Relaxed structures from a DFT study of an adlayer of atomic H on Ir(211)

They can include metastable forms and reference structures, such as a clean host or a free molecule. Learned potentials proposed many of the starting structures, and made any amorphous part.

A slab (H16Ir72), relaxed in rev-vdW-DF2 with the first 36 atoms held:
88
Lattice="10.5678 0 0 -2.1136 10.3543 0 0 0 22.5" pbc="T T F"
Ir 9.511 0.863 6
Ir 7.397 2.589 6
Ir 5.284 4.314 6
Ir 3.17 6.04 6
Ir 1.057 7.766 6
Ir -1.057 9.492 6
Ir 3.523 0 6.788
Ir 1.409 1.726 6.788
Ir -0.705 3.451 6.788
Ir 7.75 5.177 6.788
Ir 5.636 6.903 6.788
Ir 3.523 8.629 6.788
Ir 5.988 0.863 7.575
Ir 3.875 2.589 7.575
Ir 1.761 4.314 7.575
Ir -0.352 6.04 7.575
Ir 8.102 7.766 7.575
Ir 5.988 9.492 7.575
Ir 0 0 8.363
Ir 8.454 1.726 8.363
Ir 6.341 3.451 8.363
Ir 4.227 5.177 8.363
Ir 2.114 6.903 8.363
Ir 0 8.629 8.363
Ir 2.466 0.863 9.151
Ir 0.352 2.589 9.151
Ir 8.806 4.314 9.151
Ir 6.693 6.04 9.151
Ir 4.579 7.766 9.151
Ir 2.466 9.492 9.151
Ir 7.045 0 9.938
Ir 4.932 1.726 9.938
Ir 2.818 3.451 9.938
Ir 0.705 5.177 9.938
Ir -1.409 6.903 9.938
Ir 7.045 8.629 9.938
Ir 9.493 0.84 10.701
Ir 7.378 2.566 10.701
Ir 5.266 4.291 10.701
Ir 3.151 6.018 10.701
Ir 1.039 7.742 10.701
Ir -1.076 9.47 10.701
Ir 1.392 1.705 11.473
Ir 9.845 3.43 11.468
Ir 7.728 5.158 11.475
Ir 5.62 6.883 11.48
Ir 3.509 8.603 11.475
Ir 1.392 10.332 11.468
Ir 5.999 0.872 12.281
Ir 3.88 2.596 12.277
Ir 1.768 4.321 12.277
Ir -0.346 6.052 12.28
Ir 8.11 7.774 12.284
Ir 5.995 9.501 12.284
Ir 0.021 0.025 13.095
Ir 8.482 1.754 13.099
Ir 6.361 3.473 13.1
Ir 4.246 5.2 13.094
Ir 2.131 6.926 13.1
Ir 0.023 8.661 13.099
Ir 2.482 0.833 13.79
Ir 0.32 2.598 13.79
Ir 8.826 4.287 13.792
Ir 6.678 6.01 13.806
Ir 4.553 7.745 13.806
Ir 2.435 9.505 13.792
Ir 7.024 0.003 14.623
Ir 4.9 1.694 14.578
Ir 2.796 3.425 14.618
Ir 0.679 5.14 14.578
Ir -1.402 6.883 14.623
Ir 7.045 8.629 14.623
H 8.121 1.342 14.82
H 6.016 3.064 14.801
H 3.892 4.766 14.812
H 1.799 6.507 14.801
H -0.308 8.224 14.82
H 8.136 9.965 14.822
H 1.667 2.041 15.056
H 8.026 5.492 15.065
H 5.904 7.231 15.069
H 3.777 8.962 15.066
H 3.997 2.734 15.745
H 1.879 4.463 15.745
H 6.108 1.033 15.751
H -0.21 6.191 15.751
H 8.264 7.956 15.751
H 6.141 9.688 15.751

A slab (H16Ir72), relaxed in rev-vdW-DF2 with the first 36 atoms held:
88
Lattice="10.5678 0 0 -2.1136 10.3543 0 0 0 22.5" pbc="T T F"
Ir 9.511 0.863 6
Ir 7.397 2.589 6
Ir 5.284 4.314 6
Ir 3.17 6.04 6
Ir 1.057 7.766 6
Ir -1.057 9.492 6
Ir 3.523 0 6.788
Ir 1.409 1.726 6.788
Ir -0.705 3.451 6.788
Ir 7.75 5.177 6.788
Ir 5.636 6.903 6.788
Ir 3.523 8.629 6.788
Ir 5.988 0.863 7.575
Ir 3.875 2.589 7.575
Ir 1.761 4.314 7.575
Ir -0.352 6.04 7.575
Ir 8.102 7.766 7.575
Ir 5.988 9.492 7.575
Ir 0 0 8.363
Ir 8.454 1.726 8.363
Ir 6.341 3.451 8.363
Ir 4.227 5.177 8.363
Ir 2.114 6.903 8.363
Ir 0 8.629 8.363
Ir 2.466 0.863 9.151
Ir 0.352 2.589 9.151
Ir 8.806 4.314 9.151
Ir 6.693 6.04 9.151
Ir 4.579 7.766 9.151
Ir 2.466 9.492 9.151
Ir 7.045 0 9.938
Ir 4.932 1.726 9.938
Ir 2.818 3.451 9.938
Ir 0.705 5.177 9.938
Ir -1.409 6.903 9.938
Ir 7.045 8.629 9.938
Ir 9.49 0.839 10.706
Ir 7.38 2.568 10.7
Ir 5.268 4.289 10.706
Ir 3.15 6.015 10.702
Ir 1.046 7.752 10.694
Ir -1.076 9.468 10.703
Ir 1.395 1.717 11.469
Ir 9.836 3.432 11.485
Ir 7.735 5.151 11.491
Ir 5.632 6.886 11.466
Ir 3.507 8.597 11.464
Ir 1.387 10.334 11.466
Ir 5.996 0.868 12.267
Ir 3.878 2.598 12.286
Ir 1.768 4.321 12.287
Ir -0.348 6.043 12.269
Ir 8.109 7.769 12.292
Ir 6.001 9.496 12.288
Ir 0.033 0.025 13.099
Ir 8.483 1.732 13.09
Ir 6.344 3.472 13.092
Ir 4.25 5.21 13.096
Ir 2.135 6.926 13.107
Ir 0.022 8.657 13.096
Ir 2.48 0.838 13.765
Ir 0.35 2.585 13.773
Ir 6.661 6.035 13.781
Ir 4.559 7.774 13.767
Ir 2.466 9.483 13.77
Ir 8.817 4.252 13.892
Ir 4.907 1.647 14.57
Ir 0.681 5.153 14.581
Ir -1.394 6.876 14.612
Ir 4.863 10.314 14.569
Ir 2.76 3.363 14.667
H 3.917 4.773 14.747
Ir 6.974 8.563 14.672
H 8.112 1.313 14.78
H 6.022 3.036 14.779
H 1.804 6.515 14.808
H -0.313 8.226 14.816
H 8.134 9.975 14.752
H 8.045 5.479 15.059
H 8.664 3.576 15.332
H 4.029 2.768 15.722
H 1.955 4.522 15.72
H 8.28 8.008 15.718
H 6.151 9.699 15.719
H 6.062 0.951 15.756
H 2.025 2.486 15.791
H -0.202 6.206 15.758
H 6.301 7.723 15.855

A slab (H18Ir72), relaxed in rev-vdW-DF2 with the first 36 atoms held:
90
Lattice="10.5678 0 0 -2.1136 10.3543 0 0 0 22.5" pbc="T T F"
Ir 9.511 0.863 6
Ir 7.397 2.589 6
Ir 5.284 4.314 6
Ir 3.17 6.04 6
Ir 1.057 7.766 6
Ir -1.057 9.492 6
Ir 3.523 0 6.788
Ir 1.409 1.726 6.788
Ir -0.705 3.451 6.788
Ir 7.75 5.177 6.788
Ir 5.636 6.903 6.788
Ir 3.523 8.629 6.788
Ir 5.988 0.863 7.575
Ir 3.875 2.589 7.575
Ir 1.761 4.314 7.575
Ir -0.352 6.04 7.575
Ir 8.102 7.766 7.575
Ir 5.988 9.492 7.575
Ir 0 0 8.363
Ir 8.454 1.726 8.363
Ir 6.341 3.451 8.363
Ir 4.227 5.177 8.363
Ir 2.114 6.903 8.363
Ir 0 8.629 8.363
Ir 2.466 0.863 9.151
Ir 0.352 2.589 9.151
Ir 8.806 4.314 9.151
Ir 6.693 6.04 9.151
Ir 4.579 7.766 9.151
Ir 2.466 9.492 9.151
Ir 7.045 0 9.938
Ir 4.932 1.726 9.938
Ir 2.818 3.451 9.938
Ir 0.705 5.177 9.938
Ir -1.409 6.903 9.938
Ir 7.045 8.629 9.938
Ir 9.489 0.839 10.703
Ir 7.378 2.565 10.701
Ir 5.267 4.287 10.703
Ir 3.152 6.016 10.697
Ir 1.046 7.753 10.691
Ir -1.079 9.467 10.7
Ir 1.397 1.71 11.465
Ir 9.843 3.434 11.474
Ir 7.739 5.16 11.479
Ir 5.631 6.887 11.47
Ir 3.507 8.607 11.469
Ir 1.399 10.343 11.466
Ir 5.994 0.866 12.301
Ir 3.877 2.595 12.302
Ir 1.765 4.322 12.276
Ir -0.354 6.044 12.277
Ir 8.109 7.765 12.302
Ir 5.992 9.497 12.3
Ir 0.022 0.025 13.091
Ir 8.477 1.741 13.072
Ir 6.353 3.476 13.078
Ir 4.251 5.202 13.089
Ir 2.128 6.923 13.106
Ir 0.019 8.655 13.086
Ir 2.447 0.847 13.756
Ir 0.343 2.589 13.768
Ir 8.809 4.285 13.838
Ir 6.678 6.026 13.766
Ir 4.565 7.747 13.757
Ir 2.452 9.471 13.758
Ir 0.677 5.13 14.568
H 8.146 1.329 14.727
Ir 4.867 1.652 14.656
H 6.014 3.077 14.729
Ir 2.737 3.388 14.669
H 3.903 4.802 14.739
Ir 9.123 6.825 14.666
H -0.289 8.242 14.744
Ir 6.988 8.555 14.654
H 8.147 9.98 14.743
Ir 4.872 10.281 14.66
H 1.807 6.514 14.789
H 8.489 3.797 15.328
H 6.23 1.162 15.697
H 4.094 2.862 15.707
H 1.964 4.548 15.726
H -0.152 6.287 15.712
H 8.35 8.068 15.689
H 6.227 9.786 15.699
H 4.272 0.907 15.938
H 2.097 2.569 15.883
H 6.398 7.825 15.946
H 8.492 6.126 15.951
H 4.277 9.556 15.952

A slab (H18Ir72), relaxed in rev-vdW-DF2 with the first 36 atoms held:
90
Lattice="10.5678 0 0 -2.1136 10.3543 0 0 0 22.5" pbc="T T F"
Ir 9.511 0.863 6
Ir 7.397 2.589 6
Ir 5.284 4.314 6
Ir 3.17 6.04 6
Ir 1.057 7.766 6
Ir -1.057 9.492 6
Ir 3.523 0 6.788
Ir 1.409 1.726 6.788
Ir -0.705 3.451 6.788
Ir 7.75 5.177 6.788
Ir 5.636 6.903 6.788
Ir 3.523 8.629 6.788
Ir 5.988 0.863 7.575
Ir 3.875 2.589 7.575
Ir 1.761 4.314 7.575
Ir -0.352 6.04 7.575
Ir 8.102 7.766 7.575
Ir 5.988 9.492 7.575
Ir 0 0 8.363
Ir 8.454 1.726 8.363
Ir 6.341 3.451 8.363
Ir 4.227 5.177 8.363
Ir 2.114 6.903 8.363
Ir 0 8.629 8.363
Ir 2.466 0.863 9.151
Ir 0.352 2.589 9.151
Ir 8.806 4.314 9.151
Ir 6.693 6.04 9.151
Ir 4.579 7.766 9.151
Ir 2.466 9.492 9.151
Ir 7.045 0 9.938
Ir 4.932 1.726 9.938
Ir 2.818 3.451 9.938
Ir 0.705 5.177 9.938
Ir -1.409 6.903 9.938
Ir 7.045 8.629 9.938
Ir 9.493 0.841 10.699
Ir 7.38 2.567 10.699
Ir 5.266 4.293 10.699
Ir 3.152 6.019 10.699
Ir 1.039 7.744 10.699
Ir -1.074 9.47 10.699
Ir 1.394 1.706 11.478
Ir 9.848 3.432 11.478
Ir 7.734 5.158 11.478
Ir 5.621 6.884 11.478
Ir 3.507 8.609 11.478
Ir 1.393 10.335 11.478
Ir 5.995 0.87 12.284
Ir 3.881 2.596 12.284
Ir 1.768 4.322 12.284
Ir -0.346 6.047 12.284
Ir 8.109 7.774 12.285
Ir 5.995 9.499 12.284
Ir 0.018 0.022 13.084
Ir 8.472 1.747 13.083
Ir 6.358 3.473 13.083
Ir 4.245 5.199 13.083
Ir 2.132 6.924 13.083
Ir 0.018 8.65 13.083
Ir 2.447 0.839 13.806
Ir 0.333 2.565 13.806
Ir 8.787 4.29 13.806
Ir 6.674 6.017 13.806
Ir 4.56 7.742 13.807
Ir 2.447 9.468 13.806
Ir 7.048 0.003 14.625
Ir 4.934 1.728 14.624
Ir 2.821 3.454 14.625
Ir 0.707 5.179 14.625
Ir -1.406 6.905 14.625
Ir 7.048 8.631 14.625
H 8.138 1.338 14.813
H 6.025 3.065 14.813
H 3.912 4.791 14.812
H 1.797 6.515 14.814
H -0.317 8.242 14.813
H 8.139 9.968 14.812
H 3.786 0.32 15.069
H 1.672 2.047 15.069
H -0.441 3.773 15.069
H 8.014 5.497 15.069
H 5.898 7.223 15.069
H 3.784 8.949 15.068
H 6.151 1.062 15.762
H 4.037 2.787 15.762
H 1.923 4.513 15.762
H -0.191 6.24 15.762
H 8.262 7.965 15.763
H 6.15 9.69 15.763

A slab (H18Ir72), relaxed in rev-vdW-DF2 with the first 36 atoms held:
90
Lattice="10.5678 0 0 -2.1136 10.3543 0 0 0 22.5" pbc="T T F"
Ir 9.511 0.863 6
Ir 7.397 2.589 6
Ir 5.284 4.314 6
Ir 3.17 6.04 6
Ir 1.057 7.766 6
Ir -1.057 9.492 6
Ir 3.523 0 6.788
Ir 1.409 1.726 6.788
Ir -0.705 3.451 6.788
Ir 7.75 5.177 6.788
Ir 5.636 6.903 6.788
Ir 3.523 8.629 6.788
Ir 5.988 0.863 7.575
Ir 3.875 2.589 7.575
Ir 1.761 4.314 7.575
Ir -0.352 6.04 7.575
Ir 8.102 7.766 7.575
Ir 5.988 9.492 7.575
Ir 0 0 8.363
Ir 8.454 1.726 8.363
Ir 6.341 3.451 8.363
Ir 4.227 5.177 8.363
Ir 2.114 6.903 8.363
Ir 0 8.629 8.363
Ir 2.466 0.863 9.151
Ir 0.352 2.589 9.151
Ir 8.806 4.314 9.151
Ir 6.693 6.04 9.151
Ir 4.579 7.766 9.151
Ir 2.466 9.492 9.151
Ir 7.045 0 9.938
Ir 4.932 1.726 9.938
Ir 2.818 3.451 9.938
Ir 0.705 5.177 9.938
Ir -1.409 6.903 9.938
Ir 7.045 8.629 9.938
Ir 9.492 0.843 10.696
Ir 7.377 2.565 10.7
Ir 5.264 4.291 10.699
Ir 3.151 6.016 10.699
Ir 1.036 7.742 10.7
Ir -1.074 9.47 10.696
Ir 1.393 1.707 11.474
Ir 9.848 3.435 11.47
Ir 7.736 5.165 11.47
Ir 5.618 6.882 11.477
Ir 3.512 8.614 11.469
Ir 1.394 10.337 11.47
Ir 5.991 0.874 12.295
Ir 3.882 2.595 12.289
Ir 1.764 4.324 12.289
Ir -0.344 6.047 12.295
Ir 8.107 7.775 12.28
Ir 5.995 9.5 12.28
Ir 0.017 0.023 13.083
Ir 8.473 1.755 13.094
Ir 6.358 3.474 13.072
Ir 4.24 5.195 13.082
Ir 2.131 6.926 13.073
Ir 0.022 8.655 13.094
Ir 2.462 0.832 13.779
Ir 0.32 2.581 13.779
Ir 8.8 4.289 13.779
Ir 6.672 6.012 13.806
Ir 4.554 7.741 13.805
Ir 2.44 9.482 13.779
Ir 2.797 3.428 14.611
Ir 9.138 6.905 14.616
Ir 7.049 8.636 14.621
Ir 4.935 10.337 14.615
Ir 4.879 1.665 14.681
H 6.027 3.075 14.734
Ir 0.653 5.116 14.681
H 1.805 6.522 14.734
H 8.147 1.333 14.805
H 3.9 4.778 14.788
H -0.325 8.25 14.805
H 8.14 9.971 14.815
H 1.677 2.057 15.075
H 8.011 5.51 15.071
H 5.897 7.225 15.058
H 3.793 8.954 15.07
H 6.188 1.125 15.729
H 4.089 2.833 15.738
H 1.956 4.575 15.738
H -0.138 6.29 15.73
H 8.264 7.972 15.761
H 6.155 9.693 15.761
H 4.229 0.86 15.897
H -0.005 4.319 15.899

A slab (H18Ir72), relaxed in rev-vdW-DF2 with the first 36 atoms held:
90
Lattice="10.5678 0 0 -2.1136 10.3543 0 0 0 22.5" pbc="T T F"
Ir 9.511 0.863 6
Ir 7.397 2.589 6
Ir 5.284 4.314 6
Ir 3.17 6.04 6
Ir 1.057 7.766 6
Ir -1.057 9.492 6
Ir 3.523 0 6.788
Ir 1.409 1.726 6.788
Ir -0.705 3.451 6.788
Ir 7.75 5.177 6.788
Ir 5.636 6.903 6.788
Ir 3.523 8.629 6.788
Ir 5.988 0.863 7.575
Ir 3.875 2.589 7.575
Ir 1.761 4.314 7.575
Ir -0.352 6.04 7.575
Ir 8.102 7.766 7.575
Ir 5.988 9.492 7.575
Ir 0 0 8.363
Ir 8.454 1.726 8.363
Ir 6.341 3.451 8.363
Ir 4.227 5.177 8.363
Ir 2.114 6.903 8.363
Ir 0 8.629 8.363
Ir 2.466 0.863 9.151
Ir 0.352 2.589 9.151
Ir 8.806 4.314 9.151
Ir 6.693 6.04 9.151
Ir 4.579 7.766 9.151
Ir 2.466 9.492 9.151
Ir 7.045 0 9.938
Ir 4.932 1.726 9.938
Ir 2.818 3.451 9.938
Ir 0.705 5.177 9.938
Ir -1.409 6.903 9.938
Ir 7.045 8.629 9.938
Ir 9.5 0.851 10.696
Ir 7.378 2.567 10.699
Ir 5.265 4.296 10.703
Ir 3.155 6.02 10.702
Ir 1.04 7.744 10.702
Ir -1.074 9.47 10.699
Ir 1.393 1.707 11.48
Ir 9.842 3.431 11.478
Ir 7.732 5.16 11.477
Ir 5.617 6.886 11.492
Ir 3.511 8.602 11.483
Ir 1.394 10.336 11.479
Ir 5.995 0.868 12.277
Ir 3.88 2.596 12.282
Ir 1.765 4.323 12.284
Ir -0.348 6.05 12.284
Ir 8.1 7.774 12.28
Ir 5.989 9.494 12.274
Ir 0.016 0.021 13.081
Ir 8.468 1.744 13.091
Ir 6.357 3.476 13.088
Ir 4.242 5.192 13.078
Ir 2.12 6.932 13.078
Ir 0.014 8.655 13.088
Ir 2.445 0.837 13.803
Ir 0.327 2.567 13.808
Ir 8.785 4.292 13.804
Ir 6.678 6.016 13.805
Ir 2.471 9.478 13.794
Ir 4.521 7.772 13.888
Ir 4.934 1.71 14.624
Ir 2.819 3.454 14.624
Ir 0.703 5.18 14.624
Ir 9.154 6.909 14.626
Ir 7.032 8.64 14.619
Ir 4.911 10.341 14.584
H 8.135 1.34 14.808
H 6.023 3.051 14.816
H 3.911 4.783 14.813
H 1.773 6.52 14.811
H -0.324 8.246 14.819
H 8.121 9.968 14.819
H 5.868 7.226 15.047
H 3.792 0.317 15.068
H 1.662 2.044 15.061
H -0.441 3.768 15.068
H 8.017 5.506 15.075
H 3.888 7.501 15.331
H 6.134 1.037 15.753
H 4.032 2.777 15.755
H 1.923 4.515 15.76
H -0.196 6.238 15.76
H 8.261 7.97 15.752
H 6.117 9.667 15.752

A slab (H22Ir72), relaxed in rev-vdW-DF2 with the first 36 atoms held:
94
Lattice="10.5678 0 0 -2.1136 10.3543 0 0 0 22.5" pbc="T T F"
Ir 9.511 0.863 6
Ir 7.397 2.589 6
Ir 5.284 4.314 6
Ir 3.17 6.04 6
Ir 1.057 7.766 6
Ir -1.057 9.492 6
Ir 3.523 0 6.788
Ir 1.409 1.726 6.788
Ir -0.705 3.451 6.788
Ir 7.75 5.177 6.788
Ir 5.636 6.903 6.788
Ir 3.523 8.629 6.788
Ir 5.988 0.863 7.575
Ir 3.875 2.589 7.575
Ir 1.761 4.314 7.575
Ir -0.352 6.04 7.575
Ir 8.102 7.766 7.575
Ir 5.988 9.492 7.575
Ir 0 0 8.363
Ir 8.454 1.726 8.363
Ir 6.341 3.451 8.363
Ir 4.227 5.177 8.363
Ir 2.114 6.903 8.363
Ir 0 8.629 8.363
Ir 2.466 0.863 9.151
Ir 0.352 2.589 9.151
Ir 8.806 4.314 9.151
Ir 6.693 6.04 9.151
Ir 4.579 7.766 9.151
Ir 2.466 9.492 9.151
Ir 7.045 0 9.938
Ir 4.932 1.726 9.938
Ir 2.818 3.451 9.938
Ir 0.705 5.177 9.938
Ir -1.409 6.903 9.938
Ir 7.045 8.629 9.938
Ir 9.494 0.843 10.705
Ir 7.392 2.576 10.698
Ir 5.276 4.299 10.695
Ir 3.158 6.027 10.696
Ir 1.047 7.758 10.695
Ir -1.071 9.474 10.701
Ir 1.399 1.712 11.497
Ir 9.853 3.437 11.501
Ir 7.743 5.153 11.484
Ir 5.622 6.89 11.467
Ir 3.505 8.62 11.479
Ir 1.39 10.338 11.5
Ir 5.978 0.859 12.3
Ir 3.871 2.582 12.299
Ir 1.758 4.308 12.303
Ir -0.346 6.031 12.279
Ir 8.106 7.766 12.276
Ir 5.986 9.494 12.298
Ir 0.012 0.014 13.059
Ir 8.464 1.735 13.058
Ir 6.345 3.468 13.06
Ir 4.248 5.199 13.08
Ir 2.139 6.914 13.067
Ir 0.011 8.635 13.061
Ir 2.45 0.843 13.827
Ir 0.343 2.566 13.83
Ir 6.659 6.038 13.776
Ir 4.576 7.743 13.76
Ir 2.456 9.456 13.826
Ir 8.788 4.261 13.878
Ir 9.146 6.898 14.598
H 8.147 1.317 14.72
Ir 4.895 1.672 14.659
H 6.032 3.075 14.732
Ir 2.784 3.407 14.655
Ir 0.661 5.146 14.669
H 1.813 6.54 14.74
Ir 7.001 8.554 14.667
H 8.152 9.959 14.717
Ir 4.888 10.282 14.659
H 3.94 4.811 14.75
H -0.339 8.243 14.78
H 8.036 5.496 15.065
H 2.066 0.364 15.306
H -0.013 2.062 15.307
H 8.53 3.57 15.294
H 2.064 8.989 15.307
H 6.263 1.181 15.681
H 4.161 2.926 15.676
H 2.046 4.668 15.67
H -0.12 6.33 15.711
H 8.304 8.038 15.728
H 6.25 9.798 15.696
H 6.352 7.802 15.917
H 4.377 1.044 16.027
H 2.279 2.791 16.035
H 0.154 4.475 16.02
H 4.347 9.614 16.001

A slab (H22Ir72), relaxed in rev-vdW-DF2 with the first 36 atoms held:
94
Lattice="10.5678 0 0 -2.1136 10.3543 0 0 0 22.5" pbc="T T F"
Ir 9.511 0.863 6
Ir 7.397 2.589 6
Ir 5.284 4.314 6
Ir 3.17 6.04 6
Ir 1.057 7.766 6
Ir -1.057 9.492 6
Ir 3.523 0 6.788
Ir 1.409 1.726 6.788
Ir -0.705 3.451 6.788
Ir 7.75 5.177 6.788
Ir 5.636 6.903 6.788
Ir 3.523 8.629 6.788
Ir 5.988 0.863 7.575
Ir 3.875 2.589 7.575
Ir 1.761 4.314 7.575
Ir -0.352 6.04 7.575
Ir 8.102 7.766 7.575
Ir 5.988 9.492 7.575
Ir 0 0 8.363
Ir 8.454 1.726 8.363
Ir 6.341 3.451 8.363
Ir 4.227 5.177 8.363
Ir 2.114 6.903 8.363
Ir 0 8.629 8.363
Ir 2.466 0.863 9.151
Ir 0.352 2.589 9.151
Ir 8.806 4.314 9.151
Ir 6.693 6.04 9.151
Ir 4.579 7.766 9.151
Ir 2.466 9.492 9.151
Ir 7.045 0 9.938
Ir 4.932 1.726 9.938
Ir 2.818 3.451 9.938
Ir 0.705 5.177 9.938
Ir -1.409 6.903 9.938
Ir 7.045 8.629 9.938
Ir 9.491 0.839 10.698
Ir 7.387 2.578 10.693
Ir 5.269 4.291 10.698
Ir 3.151 6.017 10.697
Ir 1.045 7.752 10.694
Ir -1.074 9.466 10.699
Ir 1.396 1.708 11.472
Ir 9.847 3.444 11.476
Ir 7.744 5.163 11.484
Ir 5.627 6.894 11.472
Ir 3.51 8.616 11.473
Ir 1.399 10.334 11.478
Ir 5.985 0.864 12.295
Ir 3.881 2.586 12.289
Ir 1.769 4.317 12.29
Ir -0.349 6.039 12.309
Ir 8.107 7.765 12.315
Ir 5.993 9.495 12.304
Ir 0.023 0.027 13.087
Ir 8.478 1.742 13.056
Ir 6.351 3.474 13.063
Ir 4.251 5.198 13.073
Ir 2.143 6.919 13.061
Ir 0.014 8.653 13.064
Ir 2.45 0.852 13.76
Ir 0.355 2.564 13.76
Ir 6.658 6.015 13.803
Ir 4.558 7.746 13.778
Ir 2.447 9.466 13.822
Ir 8.799 4.251 13.867
Ir 2.772 3.376 14.649
Ir 0.696 5.112 14.646
Ir 4.875 10.311 14.645
H 8.129 1.355 14.715
Ir 4.874 1.668 14.657
H 6.021 3.083 14.722
H 3.934 4.792 14.726
H 1.866 6.496 14.726
Ir -1.365 6.92 14.721
Ir 7.051 8.669 14.733
H -0.251 8.266 14.798
H 8.138 10.047 14.816
H 8.039 5.499 15.022
H 5.919 7.239 15.049
H 8.574 3.57 15.297
H 2.067 8.985 15.303
H 8.496 8.232 15.618
H 6.24 1.185 15.688
H 4.131 2.904 15.695
H 2.052 4.632 15.686
H 0.059 6.357 15.667
H 6.197 9.951 15.688
H 2.177 2.655 15.944
H 4.314 0.996 15.988
H 0.154 4.463 15.998
H 4.338 9.604 15.969
H 9.041 6.72 16.3
H 6.924 8.503 16.319

A slab (H22Ir72), relaxed in rev-vdW-DF2 with the first 36 atoms held:
94
Lattice="10.5678 0 0 -2.1136 10.3543 0 0 0 22.5" pbc="T T F"
Ir 9.511 0.863 6
Ir 7.397 2.589 6
Ir 5.284 4.314 6
Ir 3.17 6.04 6
Ir 1.057 7.766 6
Ir -1.057 9.492 6
Ir 3.523 0 6.788
Ir 1.409 1.726 6.788
Ir -0.705 3.451 6.788
Ir 7.75 5.177 6.788
Ir 5.636 6.903 6.788
Ir 3.523 8.629 6.788
Ir 5.988 0.863 7.575
Ir 3.875 2.589 7.575
Ir 1.761 4.314 7.575
Ir -0.352 6.04 7.575
Ir 8.102 7.766 7.575
Ir 5.988 9.492 7.575
Ir 0 0 8.363
Ir 8.454 1.726 8.363
Ir 6.341 3.451 8.363
Ir 4.227 5.177 8.363
Ir 2.114 6.903 8.363
Ir 0 8.629 8.363
Ir 2.466 0.863 9.151
Ir 0.352 2.589 9.151
Ir 8.806 4.314 9.151
Ir 6.693 6.04 9.151
Ir 4.579 7.766 9.151
Ir 2.466 9.492 9.151
Ir 7.045 0 9.938
Ir 4.932 1.726 9.938
Ir 2.818 3.451 9.938
Ir 0.705 5.177 9.938
Ir -1.409 6.903 9.938
Ir 7.045 8.629 9.938
Ir 9.5 0.857 10.695
Ir 7.39 2.575 10.698
Ir 5.264 4.289 10.703
Ir 3.16 6.035 10.695
Ir 1.054 7.755 10.694
Ir -1.075 9.47 10.7
Ir 1.395 1.709 11.486
Ir 9.849 3.435 11.498
Ir 7.741 5.16 11.479
Ir 5.623 6.887 11.486
Ir 3.511 8.608 11.504
Ir 1.399 10.344 11.483
Ir 5.987 0.852 12.304
Ir 3.872 2.591 12.298
Ir 1.758 4.31 12.278
Ir -0.357 6.039 12.28
Ir 8.105 7.766 12.282
Ir 5.978 9.493 12.279
Ir 0.02 0.009 13.065
Ir 8.457 1.733 13.05
Ir 6.346 3.477 13.063
Ir 4.242 5.19 13.06
Ir 2.113 6.911 13.053
Ir 0.012 8.655 13.066
Ir 2.458 0.851 13.768
Ir 6.693 6.018 13.781
Ir 2.432 9.48 13.831
Ir 0.348 2.529 13.869
Ir 8.747 4.305 13.869
Ir 4.53 7.734 13.876
Ir 0.701 5.179 14.601
Ir 7.036 8.615 14.6
H 8.156 1.337 14.726
Ir 4.878 1.673 14.656
H 6.002 3.084 14.729
Ir 2.768 3.411 14.673
H 3.911 4.811 14.731
Ir 9.116 6.859 14.681
H -0.311 8.266 14.734
Ir 4.902 10.301 14.675
H 1.769 6.51 14.792
H 8.147 9.934 14.782
H -0.446 3.764 15.039
H 5.889 7.252 15.076
H 0.075 1.848 15.29
H 8.139 3.883 15.287
H 3.899 7.348 15.291
H 2.02 9.035 15.312
H 6.261 1.202 15.676
H 4.153 2.934 15.679
H 1.994 4.595 15.719
H -0.131 6.325 15.72
H 8.343 8.055 15.714
H 6.219 9.778 15.717
H 4.341 1.034 16.014
H 2.242 2.698 15.998
H 8.512 6.149 15.973
H 4.342 9.663 16.022
